Computed properties of Na2MgSiTe4 (I-42m)

This crystal was built from Na2CdSiSe4 (I-42m; itself a constructed crystal) by replacing Cd by Mg, then replacing Se by Te.

Method
Our DFT code relaxed the cell in HSE06, with our DFT code's soft PAW datasets, plane waves to 420 eV, Gaussian smearing of 0.02 eV. A copy was also relaxed with r2SCAN (our DFT code) and LDA+SOC (our DFT code).

Computing times, on virtual CPUs of a shared AMD EPYC server
Method | k-points | One run
HSE06 (our DFT code) | 5×5×5 | 77 s on 4 CPUs
HSE06 (VASP) | 3×3×3 | not given
r2SCAN (our DFT code) | 5×5×5 | 47 s on 1 CPU
LDA+SOC (our DFT code) | 5×5×5 | 66 s on 1 CPU
TASK (VASP) | 5×5×5 | not given
r2SCAN+D4 (VASP) | 5×5×5 | not given
One run is the wall time to compute the 8-atom cell from scratch, at fixed geometry with those k-points, plus any analysis of its bands, orbitals and charges, which differs between methods. Semilocal runs correct the energies, forces and stresses of HSE06 (VASP) for a coarse k-mesh, and a single run's time leaves them out.

Structure
data_Na2MgSiTe4
_symmetry_space_group_name_H-M 'I-42m'
_symmetry_Int_Tables_number 121
_cell_length_a 8.199
_cell_length_b 8.199
_cell_length_c 7.029
_cell_angle_alpha 90
_cell_angle_beta 90
_cell_angle_gamma 90
loop_
_atom_site_label
_atom_site_fract_x
_atom_site_fract_y
_atom_site_fract_z
Na1 0 0.5 0
Si1 0 0 0.5
Te1 0.3267 0.3267 0.2177
Mg1 0 0 0

Properties
Property | Method and value
Band gap (eV) | HSE06 gives 1.50, r2SCAN gives 1.16, LDA+SOC gives 0.52
Formation energy (eV/atom) | HSE06 gives −0.729, r2SCAN gives −0.752, LDA+SOC gives −0.598
Volume per atom (Å³) | HSE06 gives 29.54, r2SCAN gives 29.78, LDA+SOC gives 27.18
Bulk modulus (GPa) | LDA+SOC gives 27
Harmonic-mean electron mass (m_e) | r2SCAN gives 0.348, LDA+SOC gives 0.316

In HSE06 the gap is direct. Local-orbital vdW-DF2 in the program SIESTA disagrees on the volume per atom, giving 32.82 Å³. TASK in the program VASP disagrees on the band gap, giving 2.00 eV.

Stability
At 0 K, HSE06 finds no imaginary vibration at the zone centre, though the machine-learned potential MACE-MPA-0 finds almost no stiffness against one strain.